Relaxed structures: GaAs/GaP on GaAs0.5P0.5(001)

Each layer is strained to the substrate's lattice, and an alloy is one quasirandom cell.

A superlattice of the two layers (6 As, 12 Ga and 6 P atoms), relaxed in r2SCAN:
24
Lattice="3.9195 0 0 0 3.9195 0 0 0 33.2371" pbc="T T T"
Ga 0 0 0.698
As 1.96 0 2.134
Ga 1.96 1.96 3.568
As 0 1.96 5.004
Ga 0 0 6.439
As 1.96 0 7.874
Ga 1.96 1.96 9.309
As 0 1.96 10.744
Ga 0 0 12.179
As 1.96 0 13.614
Ga 1.96 1.96 15.05
As 0 1.96 16.482
Ga 0 0 17.918
P 1.96 0 19.252
Ga 1.96 1.96 20.588
P 0 1.96 21.922
Ga 0 0 23.256
P 1.96 0 24.59
Ga 1.96 1.96 25.924
P 0 1.96 27.259
Ga 0 0 28.594
P 1.96 0 29.929
Ga 1.96 1.96 31.264
P 0 1.96 32.601
